Relaxed point defects in WS2 (P63/mmc)

Each is one defect in a periodic cell, named by the atoms that it adds and removes. Nearby atoms may have rearranged, and its site needn't be the most stable one. Unless it was free, the lattice is the bulk crystal's, which may come from another functional.

Ta in place of one W atom (S76TaW37, charge -1), relaxed in r2SCAN+rVV10:
114
Lattice="-11.0949 -8.2358 0 -12.6799 5.4905 0 -6.3399 0 -12.4924" pbc="T T T"
S -15.808 -7.347 -10.937
S -23.759 -4.586 -10.923
S -20.593 -4.584 -10.92
S -14.255 -4.585 -10.921
S -17.424 -4.547 -10.938
S -25.339 -1.843 -10.924
S -22.174 -1.839 -10.922
S -19.011 -1.827 -10.924
S -15.837 -1.829 -10.925
S -12.672 -1.841 -10.923
S -9.508 -1.845 -10.924
S -23.767 0.903 -10.923
S -20.596 0.911 -10.922
S -17.424 0.911 -10.923
S -14.253 0.906 -10.925
S -11.092 0.903 -10.924
S -7.946 0.888 -10.938
S -15.831 3.646 -10.924
S -19.009 3.653 -10.921
Ta -17.424 -6.412 -9.362
W -14.236 -6.416 -9.362
W -25.341 -3.672 -9.361
W -22.175 -3.668 -9.361
W -19.015 -3.652 -9.361
W -15.831 -3.653 -9.362
W -12.67 -3.67 -9.361
W -23.758 -0.927 -9.361
W -20.593 -0.915 -9.361
W -17.422 -0.916 -9.361
W -14.254 -0.919 -9.361
W -11.09 -0.927 -9.361
W -7.924 -0.936 -9.361
W -22.185 1.82 -9.361
W -19.008 1.825 -9.361
W -15.833 1.821 -9.361
W -12.67 1.819 -9.361
W -9.513 1.821 -9.361
W -17.413 4.554 -9.362
S -15.808 -7.347 -7.786
S -20.593 -4.584 -7.802
S -14.255 -4.585 -7.802
S -11.087 -4.588 -7.799
S -17.424 -4.547 -7.785
S -25.338 -1.843 -7.799
S -22.174 -1.839 -7.8
S -19.01 -1.827 -7.799
S -15.837 -1.829 -7.798
S -12.672 -1.841 -7.799
S -9.507 -1.845 -7.799
S -20.595 0.912 -7.8
S -17.423 0.911 -7.8
S -14.253 0.907 -7.798
S -11.092 0.903 -7.798
S -7.945 0.888 -7.784
S -15.83 3.646 -7.799
S -12.664 3.65 -7.8
S -19.009 3.653 -7.802
S -17.434 -6.406 -4.685
S -14.264 -6.405 -4.683
S -11.094 -6.405 -4.682
S -22.189 -3.659 -4.683
S -19.02 -3.66 -4.684
S -15.849 -3.66 -4.684
S -12.679 -3.66 -4.683
S -9.51 -3.66 -4.683
S -20.604 -0.915 -4.683
S -17.434 -0.915 -4.683
S -14.264 -0.915 -4.683
S -11.094 -0.915 -4.683
S -7.924 -0.916 -4.683
S -4.754 -0.915 -4.683
S -19.019 1.831 -4.683
S -15.849 1.831 -4.683
S -12.679 1.831 -4.683
S -9.509 1.831 -4.684
S -14.264 4.576 -4.683
W -12.68 -7.32 -3.12
W -20.605 -4.575 -3.121
W -17.435 -4.576 -3.122
W -14.265 -4.575 -3.121
W -11.095 -4.575 -3.12
W -7.925 -4.576 -3.121
W -22.19 -1.83 -3.12
W -19.02 -1.831 -3.121
W -15.85 -1.831 -3.121
W -12.68 -1.831 -3.121
W -9.51 -1.831 -3.121
W -6.339 -1.83 -3.121
W -17.435 0.915 -3.121
W -14.264 0.915 -3.121
W -11.095 0.915 -3.121
W -7.925 0.915 -3.122
W -4.754 0.915 -3.122
W -15.849 3.661 -3.121
W -12.68 3.66 -3.121
S -14.264 -6.405 -1.558
S -11.094 -6.405 -1.557
S -22.189 -3.66 -1.558
S -19.019 -3.66 -1.559
S -15.849 -3.66 -1.559
S -12.679 -3.66 -1.558
S -9.508 -3.66 -1.558
S -6.339 -3.66 -1.558
S -20.603 -0.914 -1.558
S -17.434 -0.915 -1.559
S -14.264 -0.915 -1.559
S -11.094 -0.914 -1.559
S -7.924 -0.914 -1.559
S -4.754 -0.914 -1.559
S -15.849 1.831 -1.559
S -12.679 1.831 -1.559
S -9.509 1.831 -1.559
S -6.339 1.831 -1.56
S -14.263 4.576 -1.558

Ta in place of one W atom (S76TaW37, atomic moments summing to 0.9 μB), relaxed in r2SCAN+rVV10:
114
Lattice="-11.0949 -8.2358 0 -12.6799 5.4905 0 -6.3399 0 -12.4924" pbc="T T T"
S -15.817 -7.34 -10.938
S -23.768 -4.579 -10.927
S -20.602 -4.576 -10.924
S -14.268 -4.578 -10.924
S -17.436 -4.537 -10.938
S -25.347 -1.837 -10.926
S -22.185 -1.831 -10.926
S -19.023 -1.815 -10.926
S -15.85 -1.817 -10.927
S -12.686 -1.835 -10.927
S -9.522 -1.839 -10.927
S -23.78 0.91 -10.927
S -20.608 0.922 -10.926
S -17.436 0.922 -10.927
S -14.265 0.914 -10.929
S -11.106 0.909 -10.927
S -7.958 0.896 -10.939
S -19.021 3.664 -10.924
S -15.84 3.653 -10.927
Ta -17.434 -6.404 -9.366
W -14.245 -6.411 -9.366
W -25.349 -3.666 -9.367
W -22.182 -3.662 -9.367
W -12.684 -3.664 -9.367
W -19.024 -3.639 -9.367
W -15.844 -3.641 -9.367
W -23.767 -0.919 -9.367
W -20.606 -0.904 -9.367
W -17.434 -0.904 -9.367
W -14.264 -0.91 -9.367
W -11.104 -0.92 -9.367
W -7.939 -0.928 -9.367
W -22.198 1.826 -9.367
W -19.02 1.838 -9.367
W -15.845 1.828 -9.367
W -12.683 1.828 -9.367
W -9.526 1.826 -9.367
W -17.421 4.563 -9.367
S -15.818 -7.34 -7.795
S -20.603 -4.577 -7.81
S -14.268 -4.578 -7.81
S -11.1 -4.58 -7.807
S -17.436 -4.537 -7.795
S -25.347 -1.837 -7.807
S -22.185 -1.832 -7.808
S -19.023 -1.815 -7.808
S -15.85 -1.818 -7.807
S -12.687 -1.835 -7.807
S -9.523 -1.839 -7.807
S -20.608 0.922 -7.808
S -17.437 0.922 -7.808
S -14.265 0.914 -7.805
S -11.107 0.909 -7.807
S -7.959 0.895 -7.794
S -19.022 3.663 -7.81
S -15.84 3.652 -7.807
S -12.673 3.657 -7.807
S -17.434 -6.405 -4.686
S -14.264 -6.404 -4.684
S -11.094 -6.404 -4.683
S -22.189 -3.658 -4.684
S -19.019 -3.659 -4.685
S -15.849 -3.66 -4.685
S -12.679 -3.659 -4.684
S -9.509 -3.659 -4.684
S -20.604 -0.914 -4.684
S -17.434 -0.914 -4.685
S -14.264 -0.914 -4.684
S -11.094 -0.914 -4.684
S -7.924 -0.914 -4.685
S -4.754 -0.914 -4.685
S -19.019 1.832 -4.685
S -15.849 1.832 -4.684
S -12.679 1.832 -4.684
S -9.509 1.832 -4.685
S -14.264 4.577 -4.684
W -12.68 -7.32 -3.122
W -20.606 -4.574 -3.123
W -17.436 -4.575 -3.124
W -14.265 -4.575 -3.123
W -11.095 -4.575 -3.122
W -7.925 -4.575 -3.123
W -22.191 -1.829 -3.122
W -19.021 -1.83 -3.123
W -15.851 -1.831 -3.123
W -12.68 -1.83 -3.123
W -9.51 -1.83 -3.123
W -6.34 -1.83 -3.123
W -17.435 0.915 -3.123
W -14.265 0.915 -3.123
W -11.095 0.916 -3.123
W -7.925 0.916 -3.124
W -4.755 0.916 -3.124
W -15.85 3.661 -3.123
W -12.681 3.661 -3.123
S -14.265 -6.405 -1.561
S -11.095 -6.405 -1.56
S -22.19 -3.659 -1.561
S -19.02 -3.659 -1.562
S -15.85 -3.66 -1.562
S -12.68 -3.66 -1.561
S -9.509 -3.66 -1.561
S -6.34 -3.66 -1.562
S -20.605 -0.914 -1.561
S -17.435 -0.914 -1.562
S -14.265 -0.915 -1.562
S -11.095 -0.914 -1.562
S -7.925 -0.914 -1.562
S -4.755 -0.914 -1.562
S -15.85 1.831 -1.562
S -12.68 1.831 -1.562
S -9.51 1.831 -1.562
S -6.34 1.831 -1.563
S -14.265 4.577 -1.561

P in place of one S atom (PS35W18, charge +1), loosely relaxed in r2SCAN+rVV10:
54
Lattice="9.5099 0 0 4.7549 8.2358 0 0 0 12.4924" pbc="T T T"
S 1.593 0.917 1.573
S 4.763 0.918 1.575
S 7.931 0.917 1.573
S 3.177 3.663 1.576
S 6.347 3.662 1.576
S 9.517 3.665 1.572
S 4.762 6.407 1.576
S 7.932 6.408 1.575
S 11.102 6.408 1.576
W 3.171 1.829 3.137
W 6.344 1.829 3.138
W 9.512 1.831 3.133
W 4.757 4.575 3.138
W 7.928 4.574 3.137
W 11.095 4.575 3.138
W 6.342 7.322 3.137
W 9.511 7.321 3.137
W 12.681 7.322 3.138
S 1.586 0.924 4.695
S 4.76 0.922 4.695
S 7.937 0.925 4.696
S 3.175 3.666 4.695
S 6.347 3.666 4.695
S 9.515 3.661 4.696
S 4.761 6.413 4.694
S 7.931 6.412 4.695
S 11.101 6.412 4.695
S 3.166 1.821 7.805
S 6.331 1.821 7.803
P 9.506 1.822 7.789
S 4.748 4.567 7.798
S 7.915 4.57 7.81
S 11.09 4.569 7.808
S 6.334 7.308 7.808
S 9.505 7.314 7.815
S 12.672 7.31 7.804
W 1.572 0.918 9.347
W 7.942 0.923 9.345
W 4.755 0.923 9.366
W 3.177 3.661 9.354
W 6.33 3.659 9.355
W 9.507 3.652 9.351
W 4.751 6.396 9.355
W 7.924 6.405 9.365
W 11.101 6.403 9.365
S 3.162 1.832 10.912
S 6.335 1.834 10.913
S 9.505 1.83 10.922
S 4.747 4.569 10.916
S 7.906 4.567 10.913
S 11.097 4.567 10.912
S 6.324 7.311 10.913
S 9.504 7.317 10.92
S 12.684 7.313 10.914

P in place of one S atom (PS75W38, charge -1), relaxed in r2SCAN+rVV10:
114
Lattice="-11.0949 -8.2358 0 -12.6799 5.4905 0 -6.3399 0 -12.4924" pbc="T T T"
S -15.852 -7.322 -10.928
S -23.775 -4.577 -10.928
S -20.605 -4.577 -10.928
S -17.436 -4.578 -10.928
S -14.266 -4.577 -10.928
S -25.361 -1.832 -10.928
S -22.19 -1.832 -10.928
S -19.02 -1.832 -10.928
S -15.85 -1.832 -10.928
S -12.68 -1.831 -10.928
S -9.51 -1.831 -10.928
S -23.775 0.914 -10.928
S -20.605 0.914 -10.928
S -17.435 0.914 -10.928
S -14.265 0.914 -10.928
S -11.095 0.914 -10.928
S -7.925 0.914 -10.928
S -19.021 3.66 -10.928
S -15.851 3.659 -10.928
W -17.435 -6.406 -9.362
W -14.266 -6.407 -9.366
W -25.36 -3.661 -9.366
W -22.189 -3.661 -9.366
W -19.019 -3.662 -9.365
W -15.851 -3.662 -9.366
W -12.68 -3.661 -9.366
W -23.775 -0.916 -9.366
W -20.604 -0.916 -9.366
W -17.434 -0.916 -9.366
W -14.265 -0.916 -9.366
W -11.095 -0.916 -9.366
W -7.925 -0.915 -9.365
W -22.189 1.83 -9.366
W -19.019 1.829 -9.366
W -15.849 1.829 -9.366
W -12.679 1.829 -9.366
W -9.509 1.829 -9.365
W -17.434 4.576 -9.366
S -15.85 -7.322 -7.801
S -20.605 -4.577 -7.803
S -17.435 -4.577 -7.8
S -14.265 -4.577 -7.804
S -11.095 -4.577 -7.804
S -25.361 -1.832 -7.804
S -22.19 -1.832 -7.804
S -19.02 -1.832 -7.803
S -15.85 -1.832 -7.803
S -12.68 -1.832 -7.804
S -9.51 -1.831 -7.803
S -20.605 0.914 -7.804
S -17.435 0.914 -7.804
S -14.265 0.914 -7.804
S -11.095 0.914 -7.803
S -7.924 0.914 -7.8
S -19.02 3.659 -7.803
S -15.85 3.659 -7.804
S -12.68 3.659 -7.804
P -17.434 -6.405 -4.751
S -14.272 -6.404 -4.687
S -11.097 -6.402 -4.689
S -22.193 -3.658 -4.689
S -19.016 -3.667 -4.687
S -15.852 -3.666 -4.687
S -12.675 -3.657 -4.69
S -9.505 -3.659 -4.69
S -20.604 -0.919 -4.689
S -17.434 -0.921 -4.686
S -14.262 -0.916 -4.688
S -11.089 -0.911 -4.686
S -7.92 -0.909 -4.687
S -4.758 -0.91 -4.687
S -19.018 1.826 -4.689
S -15.851 1.83 -4.688
S -12.679 1.833 -4.688
S -9.503 1.832 -4.686
S -14.27 4.579 -4.686
W -12.68 -7.318 -3.125
W -20.611 -4.571 -3.128
W -17.434 -4.586 -3.127
W -14.258 -4.571 -3.128
W -11.091 -4.573 -3.128
W -7.924 -4.579 -3.128
W -22.193 -1.828 -3.127
W -19.022 -1.832 -3.125
W -15.846 -1.831 -3.124
W -12.675 -1.828 -3.127
W -9.508 -1.832 -3.125
W -6.34 -1.837 -3.127
W -17.435 0.91 -3.127
W -14.265 0.915 -3.127
W -11.096 0.918 -3.124
W -7.917 0.92 -3.128
W -4.763 0.919 -3.128
W -15.852 3.658 -3.124
W -12.684 3.663 -3.127
S -14.262 -6.397 -1.566
S -11.094 -6.401 -1.565
S -22.194 -3.657 -1.565
S -19.026 -3.662 -1.565
S -15.841 -3.661 -1.566
S -12.674 -3.657 -1.565
S -9.505 -3.661 -1.565
S -6.339 -3.665 -1.565
S -20.606 -0.917 -1.565
S -17.433 -0.919 -1.565
S -14.26 -0.914 -1.565
S -11.09 -0.912 -1.566
S -7.919 -0.92 -1.566
S -4.759 -0.92 -1.565
S -15.85 1.827 -1.565
S -12.681 1.834 -1.565
S -9.511 1.838 -1.566
S -6.339 1.83 -1.562
S -14.268 4.578 -1.565

P in place of one S atom (PS75W38, atomic moments summing to 0.9 μB), relaxed in r2SCAN+rVV10:
114
Lattice="-11.0949 -8.2358 0 -12.6799 5.4905 0 -6.3399 0 -12.4924" pbc="T T T"
S -15.851 -7.32 -10.926
S -23.775 -4.575 -10.927
S -20.604 -4.575 -10.925
S -17.435 -4.575 -10.926
S -14.266 -4.575 -10.926
S -25.361 -1.83 -10.927
S -22.19 -1.83 -10.927
S -19.02 -1.83 -10.926
S -15.85 -1.83 -10.926
S -12.68 -1.829 -10.927
S -9.51 -1.828 -10.926
S -23.775 0.916 -10.927
S -20.605 0.916 -10.926
S -17.435 0.916 -10.926
S -14.265 0.916 -10.927
S -11.094 0.916 -10.926
S -7.925 0.916 -10.926
S -19.02 3.662 -10.925
S -15.851 3.661 -10.926
W -17.434 -6.404 -9.362
W -14.265 -6.405 -9.364
W -25.359 -3.66 -9.364
W -22.189 -3.66 -9.364
W -19.018 -3.66 -9.363
W -15.85 -3.659 -9.363
W -12.679 -3.659 -9.365
W -23.774 -0.914 -9.365
W -20.604 -0.914 -9.364
W -17.435 -0.914 -9.364
W -14.265 -0.914 -9.365
W -11.095 -0.914 -9.364
W -7.925 -0.912 -9.363
W -22.19 1.832 -9.365
W -19.019 1.832 -9.364
W -15.849 1.832 -9.365
W -12.679 1.831 -9.365
W -9.508 1.831 -9.362
W -17.434 4.578 -9.363
S -15.853 -7.319 -7.801
S -20.605 -4.575 -7.803
S -17.435 -4.577 -7.801
S -14.266 -4.575 -7.804
S -11.096 -4.575 -7.805
S -25.361 -1.83 -7.804
S -22.191 -1.83 -7.804
S -19.021 -1.83 -7.803
S -15.851 -1.83 -7.804
S -12.681 -1.83 -7.804
S -9.511 -1.829 -7.803
S -20.606 0.916 -7.804
S -17.436 0.916 -7.804
S -14.266 0.915 -7.804
S -11.096 0.915 -7.803
S -7.923 0.917 -7.8
S -19.02 3.661 -7.803
S -15.851 3.661 -7.804
S -12.681 3.66 -7.804
P -17.436 -6.407 -4.742
S -14.267 -6.404 -4.696
S -11.097 -6.402 -4.695
S -22.198 -3.657 -4.697
S -19.021 -3.663 -4.697
S -15.849 -3.663 -4.695
S -12.673 -3.655 -4.697
S -9.507 -3.66 -4.697
S -20.606 -0.918 -4.695
S -17.433 -0.923 -4.693
S -14.261 -0.916 -4.694
S -11.089 -0.911 -4.694
S -7.922 -0.916 -4.697
S -4.757 -0.917 -4.697
S -19.019 1.821 -4.697
S -15.851 1.827 -4.694
S -12.682 1.833 -4.695
S -9.51 1.833 -4.696
S -14.272 4.579 -4.693
W -12.682 -7.317 -3.134
W -20.615 -4.571 -3.14
W -17.437 -4.586 -3.143
W -14.257 -4.57 -3.14
W -11.093 -4.574 -3.137
W -7.926 -4.58 -3.137
W -22.195 -1.829 -3.137
W -19.025 -1.834 -3.135
W -15.845 -1.833 -3.134
W -12.675 -1.827 -3.136
W -9.509 -1.834 -3.135
W -6.341 -1.842 -3.14
W -17.436 0.906 -3.137
W -14.266 0.914 -3.136
W -11.099 0.918 -3.135
W -7.923 0.916 -3.143
W -4.765 0.916 -3.144
W -15.855 3.656 -3.134
W -12.688 3.664 -3.136
S -14.266 -6.398 -1.581
S -11.096 -6.402 -1.576
S -22.196 -3.658 -1.577
S -19.029 -3.664 -1.58
S -15.843 -3.664 -1.581
S -12.675 -3.657 -1.576
S -9.507 -3.662 -1.575
S -6.34 -3.667 -1.577
S -20.608 -0.918 -1.576
S -17.434 -0.921 -1.577
S -14.261 -0.915 -1.576
S -11.09 -0.912 -1.576
S -7.919 -0.922 -1.579
S -4.763 -0.922 -1.579
S -15.852 1.826 -1.577
S -12.683 1.834 -1.576
S -9.514 1.839 -1.58
S -6.343 1.828 -1.577
S -14.271 4.578 -1.577

Nb in place of one W atom (NbS76W37, charge -1), relaxed in r2SCAN+rVV10:
114
Lattice="-11.0948 -8.2358 0 -12.6798 5.4905 0 -6.3399 0 -12.4916" pbc="T T T"
S -15.806 -7.346 -10.954
S -17.434 -4.526 -10.955
S -7.968 0.889 -10.955
S -23.766 -4.579 -10.935
S -20.599 -4.578 -10.93
S -14.269 -4.579 -10.93
S -25.345 -1.837 -10.936
S -22.182 -1.832 -10.935
S -19.021 -1.816 -10.936
S -15.848 -1.817 -10.936
S -12.685 -1.835 -10.936
S -9.521 -1.839 -10.935
S -23.779 0.909 -10.935
S -20.606 0.922 -10.935
S -17.435 0.922 -10.935
S -14.264 0.915 -10.938
S -11.106 0.909 -10.936
S -19.02 3.666 -10.93
S -15.838 3.652 -10.936
Nb -17.433 -6.405 -9.372
W -14.245 -6.414 -9.373
W -25.347 -3.666 -9.373
W -22.182 -3.662 -9.373
W -12.682 -3.664 -9.373
W -19.02 -3.64 -9.373
W -15.846 -3.641 -9.373
W -23.765 -0.92 -9.373
W -20.603 -0.905 -9.373
W -17.433 -0.904 -9.373
W -14.264 -0.91 -9.373
W -11.104 -0.921 -9.373
W -7.94 -0.926 -9.373
W -22.197 1.826 -9.373
W -19.019 1.836 -9.373
W -15.843 1.828 -9.373
W -12.682 1.827 -9.373
W -9.525 1.822 -9.373
W -17.417 4.564 -9.373
S -15.806 -7.346 -7.791
S -20.599 -4.578 -7.815
S -14.268 -4.579 -7.815
S -11.099 -4.581 -7.812
S -17.434 -4.526 -7.791
S -25.345 -1.837 -7.811
S -22.182 -1.832 -7.812
S -19.021 -1.815 -7.811
S -15.848 -1.817 -7.81
S -12.685 -1.835 -7.811
S -9.521 -1.84 -7.81
S -20.606 0.922 -7.812
S -17.434 0.923 -7.811
S -14.264 0.915 -7.809
S -11.106 0.909 -7.81
S -7.967 0.889 -7.79
S -19.019 3.665 -7.816
S -15.837 3.653 -7.811
S -12.671 3.657 -7.811
S -17.434 -6.405 -4.689
S -14.264 -6.404 -4.686
S -11.095 -6.405 -4.685
S -22.19 -3.659 -4.686
S -19.02 -3.659 -4.687
S -15.849 -3.659 -4.687
S -12.679 -3.66 -4.686
S -9.51 -3.66 -4.686
S -20.605 -0.914 -4.686
S -17.435 -0.914 -4.686
S -14.265 -0.914 -4.686
S -11.095 -0.914 -4.686
S -7.925 -0.915 -4.687
S -4.755 -0.914 -4.687
S -19.02 1.831 -4.686
S -15.85 1.831 -4.686
S -12.68 1.831 -4.687
S -9.51 1.832 -4.687
S -14.265 4.577 -4.686
W -12.68 -7.32 -3.123
W -20.605 -4.575 -3.124
W -17.435 -4.575 -3.125
W -14.265 -4.575 -3.124
W -11.095 -4.575 -3.123
W -7.925 -4.575 -3.124
W -22.19 -1.83 -3.123
W -19.021 -1.83 -3.124
W -15.85 -1.83 -3.124
W -12.68 -1.83 -3.124
W -9.51 -1.83 -3.124
W -6.34 -1.83 -3.124
W -17.435 0.915 -3.124
W -14.265 0.916 -3.124
W -11.095 0.915 -3.124
W -7.925 0.915 -3.126
W -4.755 0.916 -3.125
W -15.85 3.661 -3.124
W -12.68 3.661 -3.124
S -14.265 -6.404 -1.562
S -11.094 -6.405 -1.56
S -22.19 -3.66 -1.562
S -19.019 -3.659 -1.562
S -15.85 -3.659 -1.562
S -12.68 -3.659 -1.562
S -9.509 -3.659 -1.562
S -6.34 -3.659 -1.561
S -20.604 -0.914 -1.562
S -17.435 -0.914 -1.562
S -14.265 -0.914 -1.562
S -11.094 -0.914 -1.562
S -7.924 -0.914 -1.562
S -4.754 -0.913 -1.562
S -15.849 1.831 -1.562
S -12.679 1.831 -1.562
S -9.509 1.831 -1.562
S -6.34 1.831 -1.563
S -14.264 4.576 -1.562

Nb in place of one W atom (NbS76W37, atomic moments summing to 0.9 μB), relaxed in r2SCAN+rVV10:
114
Lattice="-11.0948 -8.2358 0 -12.6798 5.4905 0 -6.3399 0 -12.4916" pbc="T T T"
S -15.804 -7.346 -10.944
S -23.765 -4.58 -10.927
S -20.598 -4.578 -10.922
S -14.271 -4.58 -10.922
S -17.435 -4.523 -10.944
S -25.343 -1.839 -10.926
S -22.182 -1.832 -10.926
S -19.023 -1.811 -10.926
S -15.85 -1.813 -10.927
S -12.689 -1.837 -10.927
S -9.525 -1.841 -10.926
S -23.781 0.909 -10.926
S -20.608 0.924 -10.926
S -17.437 0.925 -10.926
S -14.265 0.915 -10.929
S -11.109 0.907 -10.927
S -7.97 0.889 -10.945
S -19.021 3.668 -10.922
S -15.836 3.651 -10.926
Nb -17.432 -6.404 -9.367
W -14.243 -6.416 -9.366
W -25.345 -3.668 -9.367
W -22.18 -3.663 -9.367
W -12.686 -3.666 -9.366
W -19.02 -3.635 -9.367
W -15.848 -3.637 -9.367
W -23.764 -0.92 -9.366
W -20.606 -0.901 -9.367
W -17.435 -0.899 -9.367
W -14.264 -0.909 -9.367
W -11.107 -0.922 -9.367
W -7.944 -0.926 -9.367
W -22.2 1.825 -9.367
W -19.021 1.84 -9.367
W -15.844 1.827 -9.367
W -12.684 1.827 -9.367
W -9.527 1.821 -9.367
W -17.415 4.565 -9.367
S -15.805 -7.347 -7.79
S -20.599 -4.578 -7.812
S -14.272 -4.58 -7.812
S -11.102 -4.582 -7.807
S -17.436 -4.523 -7.79
S -25.343 -1.839 -7.807
S -22.182 -1.832 -7.808
S -19.023 -1.811 -7.807
S -15.851 -1.814 -7.807
S -12.689 -1.837 -7.806
S -9.526 -1.841 -7.807
S -20.608 0.924 -7.808
S -17.437 0.925 -7.807
S -14.265 0.915 -7.804
S -11.11 0.907 -7.807
S -7.97 0.889 -7.79
S -19.021 3.668 -7.812
S -15.836 3.651 -7.807
S -12.67 3.656 -7.807
S -17.434 -6.405 -4.685
S -14.264 -6.404 -4.683
S -11.094 -6.404 -4.682
S -22.189 -3.658 -4.683
S -19.019 -3.659 -4.684
S -15.849 -3.66 -4.684
S -12.679 -3.659 -4.683
S -9.509 -3.659 -4.683
S -20.604 -0.914 -4.683
S -17.434 -0.914 -4.684
S -14.264 -0.914 -4.683
S -11.094 -0.914 -4.683
S -7.924 -0.914 -4.683
S -4.754 -0.914 -4.684
S -19.019 1.832 -4.684
S -15.849 1.832 -4.683
S -12.679 1.832 -4.683
S -9.509 1.832 -4.683
S -14.264 4.577 -4.683
W -12.68 -7.32 -3.121
W -20.606 -4.574 -3.122
W -17.436 -4.575 -3.123
W -14.265 -4.575 -3.122
W -11.095 -4.575 -3.121
W -7.925 -4.575 -3.123
W -22.19 -1.829 -3.121
W -19.021 -1.83 -3.123
W -15.851 -1.831 -3.123
W -12.68 -1.83 -3.122
W -9.51 -1.83 -3.122
W -6.34 -1.83 -3.122
W -17.435 0.915 -3.123
W -14.265 0.915 -3.122
W -11.096 0.916 -3.122
W -7.925 0.916 -3.123
W -4.755 0.916 -3.123
W -15.85 3.661 -3.122
W -12.68 3.661 -3.122
S -14.265 -6.405 -1.561
S -11.095 -6.405 -1.559
S -22.19 -3.659 -1.561
S -19.02 -3.659 -1.561
S -15.85 -3.66 -1.561
S -12.68 -3.66 -1.56
S -9.509 -3.66 -1.561
S -6.34 -3.66 -1.561
S -20.605 -0.914 -1.561
S -17.435 -0.914 -1.562
S -14.265 -0.915 -1.561
S -11.095 -0.914 -1.561
S -7.925 -0.914 -1.562
S -4.755 -0.914 -1.561
S -15.85 1.831 -1.562
S -12.68 1.832 -1.561
S -9.51 1.831 -1.561
S -6.34 1.831 -1.562
S -14.265 4.576 -1.561

Zr in place of one W atom (S36W17Zr, charge +2, atomic moments summing to 1.6 μB), loosely relaxed in r2SCAN+rVV10:
54
Lattice="9.5099 0 0 4.7549 8.2358 0 0 0 12.4916" pbc="T T T"
S 1.682 0.862 1.536
S 4.772 0.911 1.548
S 7.842 0.867 1.528
S 9.517 3.774 1.533
S 7.953 6.41 1.537
S 11.093 6.422 1.546
S 3.168 3.661 1.575
S 6.346 3.669 1.566
S 4.767 6.422 1.572
W 3.221 1.805 3.113
W 6.31 1.828 3.122
Zr 9.496 1.826 3.118
W 4.75 4.579 3.118
W 7.915 4.616 3.119
W 11.086 4.633 3.119
W 6.401 7.279 3.118
W 9.509 7.321 3.118
W 12.646 7.298 3.115
S 1.685 0.863 4.697
S 4.768 0.912 4.687
S 7.842 0.869 4.708
S 3.168 3.662 4.66
S 6.345 3.67 4.672
S 9.514 3.772 4.705
S 4.766 6.424 4.664
S 7.951 6.415 4.699
S 11.093 6.422 4.69
S 3.165 1.826 7.813
S 6.335 1.827 7.814
S 9.505 1.827 7.812
S 4.75 4.572 7.813
S 7.92 4.572 7.813
S 11.089 4.571 7.814
S 6.334 7.317 7.814
S 9.505 7.317 7.813
S 12.675 7.317 7.813
W 1.585 0.919 9.368
W 4.757 0.918 9.366
W 7.926 0.918 9.366
W 3.171 3.662 9.366
W 6.341 3.664 9.367
W 9.512 3.663 9.367
W 4.757 6.409 9.367
W 7.925 6.407 9.366
W 11.096 6.41 9.367
S 3.164 1.827 10.921
S 6.334 1.828 10.92
S 9.503 1.828 10.921
S 4.748 4.573 10.92
S 7.919 4.573 10.92
S 11.089 4.574 10.92
S 6.335 7.319 10.92
S 9.504 7.319 10.919
S 12.674 7.319 10.92
